Relaxed surfaces of La2AlGaO6 (R-3)

Miller indices refer to the conventional cell with roughly a = 5.5 Å, c = 13.2 Å. A slab's termination, or an adsorbate's site, needn't be the most stable one. Unless it was free, the lattice is the bulk crystal's, which may come from another functional.

A (11-20) slab (6 Al, 6 Ga, 12 La and 36 O atoms), relaxed in r2SCAN with the first 24 atoms held:
60
Lattice="5.4182 0 0 -0.062 7.6842 0 0 0 31.7774" pbc="T T F"
O 4.142 3.659 13.007
O 1.2 0.187 13.059
O 3.955 0.183 13.321
O 1.478 3.655 13.269
O 5.368 5.798 14.264
Al 0 0 14.526
La 2.692 1.92 14.526
Ga -0.031 3.842 14.526
La 2.664 5.764 14.526
O -0.012 1.887 14.789
O 1.402 7.502 15.732
O 3.878 4.029 15.784
O 1.214 4.025 16.046
O 4.156 7.497 15.994
O 2.69 1.956 16.989
Ga 2.709 0 17.251
La -0.014 1.922 17.251
Al 2.678 3.842 17.251
La 5.37 5.762 17.251
O 2.666 5.729 17.513
O 1.2 0.187 18.508
O 4.142 3.659 18.456
O 1.478 3.655 18.718
O 3.955 0.183 18.77
O 1.724 3.805 8.035
O 3.721 0.039 8.111
O 5.367 5.805 8.901
La 2.7 1.917 9.038
La 2.669 5.771 8.96
Ga 0.178 3.877 9.116
O 5.4 1.879 9.171
Al 5.141 7.65 9.17
O 1.413 7.588 10.113
O 3.882 3.955 10.194
O 1.165 3.957 10.728
O 4.222 7.563 10.713
O 2.695 1.952 11.551
Ga 2.7 0.012 11.796
La -0.016 1.925 11.786
Al 2.677 3.823 11.791
La 5.37 5.746 11.814
O 2.666 5.726 12.002
O 5.368 5.8 19.776
Al 0.001 0.019 19.986
La 2.694 1.917 19.991
Ga -0.022 3.83 19.982
La 2.665 5.78 19.964
O 5.401 1.89 20.226
O 1.451 7.569 21.049
O 3.813 3.964 21.065
O 4.152 7.572 21.583
O 1.203 3.938 21.665
O 2.696 1.963 22.607
Al 2.894 3.876 22.607
La 5.396 1.925 22.739
Ga 2.438 7.65 22.661
La 5.365 5.755 22.817
O 2.667 5.721 22.876
O 0.954 0.037 23.742
O 4.376 3.803 23.667
